Relaxed structures: Pmmn Ag3Sn(001) on P42/mnm SnO2(110)

3 cells of Ag3Sn(001) on 4 of SnO2(110), with [110] along [1-11]; the film is strained by +4.8% and −4.5% in the plane and +0.3% along its normal. The learned potential PET-MAD placed the film on the substrate, for up to three pairs of terminations. DFT then relaxed up to 6 Å on each side of the interface, with the rest of the substrate held and the rest of the film rigid, and the same atoms of each slab alone.

The interface (54 Ag, 96 O and 66 Sn atoms), relaxed in r2SCAN+rVV10:
216
Lattice="3.2048 6.7203 0 -9.6145 6.7203 0 0 0 50.4" pbc="T T F"
O -0.001 0 7.675
O -6.411 6.721 7.675
O -3.206 6.721 7.675
O -0.001 6.721 7.675
O -1.602 2.111 8.848
O -4.808 4.6 8.845
O -1.603 4.6 8.845
O 1.602 4.6 8.845
Sn -8.012 6.716 8.84
Sn -4.808 6.716 8.84
Sn -1.603 6.716 8.84
Sn 1.602 6.716 8.84
O -8.012 8.831 8.848
O -4.807 8.831 8.848
O -1.602 8.831 8.848
O -4.808 11.32 8.845
Sn -3.206 3.356 9.111
Sn -0.001 3.356 9.111
Sn -6.411 10.076 9.111
Sn -3.206 10.076 9.111
O -6.408 6.716 10.288
O -3.203 6.716 10.288
O 0.001 6.716 10.288
O -6.408 13.437 10.288
O -3.205 3.359 11.104
O -0.001 3.359 11.104
O -6.41 10.08 11.104
O -3.205 10.08 11.104
Sn -6.41 6.718 12.334
Sn -3.205 6.718 12.334
Sn 0 6.718 12.334
Sn 3.205 6.718 12.334
O -1.602 1.313 12.381
Sn -1.603 3.358 12.423
Sn 1.602 3.358 12.423
O -4.807 5.403 12.382
O -1.602 5.403 12.382
O 1.602 5.403 12.382
O -8.012 8.033 12.381
O -4.807 8.033 12.381
O -1.602 8.033 12.381
Sn -4.808 10.078 12.423
Sn -1.603 10.078 12.423
O -4.807 12.123 12.382
O -3.205 3.36 13.68
O 0 3.36 13.68
O -6.41 10.08 13.68
O -3.205 10.08 13.68
O 0 0 14.428
O -6.41 6.72 14.428
O -3.205 6.72 14.428
O 0 6.72 14.428
O -1.602 2.054 15.734
Sn -3.205 3.36 15.734
Sn 0 3.36 15.734
O -4.807 4.666 15.734
O -1.602 4.666 15.734
O 1.602 4.666 15.734
Sn -8.012 6.72 15.734
Sn -4.807 6.72 15.734
Sn -1.602 6.72 15.734
Sn 1.602 6.72 15.734
O -8.012 8.774 15.734
O -4.807 8.774 15.734
O -1.602 8.774 15.734
Sn -6.41 10.08 15.734
Sn -3.205 10.08 15.734
O -4.807 11.386 15.734
O 0 0 17.04
O -6.41 6.72 17.04
O -3.205 6.72 17.04
O 0 6.72 17.04
O -3.205 3.36 17.788
O 0 3.36 17.788
O -6.41 10.08 17.788
O -3.205 10.08 17.788
Sn 0 0 19.094
O -1.602 1.306 19.094
Sn -4.807 3.36 19.094
Sn -1.602 3.36 19.094
Sn 1.602 3.36 19.094
O -4.807 5.414 19.094
O -1.602 5.414 19.094
O 1.602 5.414 19.094
Sn -6.41 6.72 19.094
Sn -3.205 6.72 19.094
Sn 0 6.72 19.094
O -8.012 8.026 19.094
O -4.807 8.026 19.094
O -1.602 8.026 19.094
Sn -4.807 10.08 19.094
O -4.807 12.134 19.094
O -3.205 3.36 20.4
O 0 3.36 20.4
O -6.41 10.08 20.4
O -3.205 10.08 20.4
O 0 0 21.148
O -6.41 6.72 21.148
O -3.205 6.72 21.148
O 0 6.72 21.148
O -1.598 2.052 22.447
Sn -3.202 3.362 22.424
Sn -1.605 6.724 22.42
Sn 1.61 6.719 22.428
O -4.804 8.772 22.444
O -1.605 8.774 22.446
Sn 0.003 3.358 22.451
O -4.81 4.671 22.467
O -1.598 4.673 22.451
O 1.602 4.667 22.462
Sn -8.006 6.72 22.482
Sn -4.82 6.723 22.454
O -8.016 8.769 22.455
Sn -6.408 10.076 22.462
Sn -3.21 10.082 22.458
O -4.807 11.391 22.458
O -0.005 6.731 23.744
O -6.391 6.745 23.81
O -3.194 6.733 23.757
O 3.177 6.714 23.772
O -3.188 3.346 24.447
O 0.005 3.383 24.507
O -6.399 10.041 24.51
O -3.217 10.037 24.517
O -4.814 12.098 25.72
Sn -4.784 3.382 25.758
Sn -1.603 3.35 25.784
Sn -3.199 6.712 25.77
Sn 0.001 6.738 25.752
O -8.068 8.03 25.783
Sn -7.989 10.066 25.841
Sn -6.407 13.406 25.814
O -1.601 1.281 25.919
O -4.782 5.432 25.858
O -1.59 5.44 25.916
O 1.564 5.421 25.91
Sn -6.432 6.718 25.903
O -1.595 8.008 25.923
Sn -4.819 10.069 25.894
O -4.77 8.011 26.006
O -3.192 3.369 27.008
O -0.026 3.399 27.116
O -3.112 10.036 27.125
O -6.433 10.117 27.162
Ag 2.557 5.537 28.743
Sn -7.62 6.624 28.729
Sn -0.195 4.429 28.949
Ag -5.005 7.728 28.899
Sn -2.48 8.985 28.907
Ag -2.905 3.311 29.153
Ag -2.606 6.172 29.41
Ag 0.096 7.185 29.423
Ag -7.379 9.399 29.637
Ag -0.422 1.558 29.653
Ag -5.27 4.989 29.783
Ag -4.734 10.637 29.81
Ag 1.24 4.897 31.37
Ag -6.394 7.211 31.39
Ag -3.735 8.329 31.448
Ag -5.79 12.794 31.393
Ag -1.475 3.769 31.46
Ag -1.047 9.425 31.479
Ag -1.248 6.598 32.108
Ag 0.859 2.12 32.243
Sn -3.879 5.54 32.223
Sn 1.373 7.685 32.172
Sn -6.075 9.984 32.299
Ag -3.376 11.134 32.319
Ag -2.859 3.252 34.045
Sn -0.187 4.372 34
Ag 2.482 5.492 34.045
Sn -7.665 6.612 34
Ag -4.995 7.732 34.045
Sn -2.324 8.852 34
Ag -0.451 1.571 34.917
Ag -5.269 4.932 34.918
Ag -2.588 6.051 34.917
Ag 0.072 7.173 34.918
Ag -7.406 9.413 34.918
Ag -4.724 10.531 34.917
Ag -1.528 3.812 36.58
Ag 1.154 4.929 36.58
Ag -6.324 7.169 36.58
Ag -3.665 8.292 36.58
Ag -0.982 9.409 36.58
Ag -5.802 12.772 36.58
Ag 0.878 2.131 37.451
Sn -3.928 5.489 37.499
Ag -1.258 6.611 37.451
Sn 1.414 7.729 37.499
Sn -6.064 9.969 37.499
Ag -3.395 11.091 37.451
Ag -2.857 3.259 39.242
Sn -0.186 4.374 39.167
Ag 2.484 5.499 39.242
Sn -7.664 6.614 39.167
Ag -4.994 7.739 39.242
Sn -2.322 8.854 39.167
Ag -0.477 1.564 40.076
Ag -5.251 4.948 40.073
Ag -2.614 6.044 40.076
Ag 0.091 7.188 40.073
Ag -7.387 9.428 40.073
Ag -4.75 10.524 40.076
Ag -1.538 3.803 41.803
Ag 1.157 4.958 41.799
Ag -6.321 7.198 41.799
Ag -3.674 8.283 41.803
Ag -0.979 9.438 41.799
Ag -5.811 12.763 41.803
Ag 0.878 2.139 42.499
Ag -1.258 6.619 42.499
Ag -3.395 11.1 42.499
Sn -3.935 5.504 42.714
Sn 1.406 7.745 42.714
Sn -6.072 9.985 42.714

The strained slab of Pmmn Ag3Sn(001) alone (54 Ag and 18 Sn atoms), relaxed in r2SCAN+rVV10:
72
Lattice="3.2048 6.7203 0 -9.6145 6.7203 0 0 0 28" pbc="T T F"
Sn -0.202 4.373 7.062
Sn -7.68 6.613 7.063
Sn -2.338 8.853 7.062
Ag -2.873 3.253 7.251
Ag 2.468 5.493 7.251
Ag -5.01 7.733 7.251
Ag -0.458 1.594 7.924
Ag -5.287 4.912 7.922
Ag -2.595 6.074 7.923
Ag 0.053 7.152 7.922
Ag -7.424 9.392 7.923
Ag -4.731 10.555 7.923
Ag -1.51 3.809 9.671
Ag 1.107 4.929 9.671
Ag -6.37 7.169 9.671
Ag -3.647 8.29 9.671
Ag -1.029 9.409 9.671
Ag -5.784 12.771 9.671
Ag 0.868 2.128 10.484
Sn -3.94 5.488 10.506
Ag -1.268 6.608 10.483
Sn 1.402 7.728 10.506
Sn -6.076 9.969 10.506
Ag -3.405 11.089 10.483
Sn -0.199 4.365 12.25
Sn -7.677 6.605 12.25
Sn -2.336 8.845 12.25
Ag -2.87 3.245 12.295
Ag 2.471 5.485 12.295
Ag -5.007 7.725 12.295
Ag -0.463 1.564 13.167
Ag -5.281 4.926 13.168
Ag -2.6 6.044 13.167
Ag 0.061 7.166 13.168
Ag -7.417 9.406 13.168
Ag -4.736 10.524 13.167
Ag -1.54 3.805 14.83
Ag 1.143 4.922 14.829
Ag -6.335 7.162 14.829
Ag -3.677 8.285 14.83
Ag -0.994 9.403 14.829
Ag -5.813 12.765 14.83
Ag 0.867 2.124 15.701
Sn -3.939 5.482 15.749
Ag -1.27 6.604 15.701
Sn 1.402 7.722 15.749
Sn -6.076 9.963 15.749
Ag -3.407 11.084 15.701
Sn -0.197 4.367 17.417
Sn -7.675 6.607 17.417
Sn -2.334 8.847 17.417
Ag -2.869 3.252 17.492
Ag 2.472 5.492 17.492
Ag -5.005 7.732 17.492
Ag -0.489 1.557 18.326
Ag -5.263 4.941 18.323
Ag -2.626 6.037 18.326
Ag 0.079 7.181 18.323
Ag -7.399 9.421 18.323
Ag -4.762 10.518 18.326
Ag 1.146 4.951 20.049
Ag -6.332 7.191 20.049
Ag -0.991 9.431 20.049
Ag -1.55 3.796 20.053
Ag -3.686 8.276 20.053
Ag -5.823 12.756 20.053
Ag 0.867 2.132 20.749
Ag -1.27 6.612 20.749
Ag -3.406 11.093 20.749
Sn -3.947 5.498 20.964
Sn 1.395 7.738 20.964
Sn -6.083 9.978 20.964
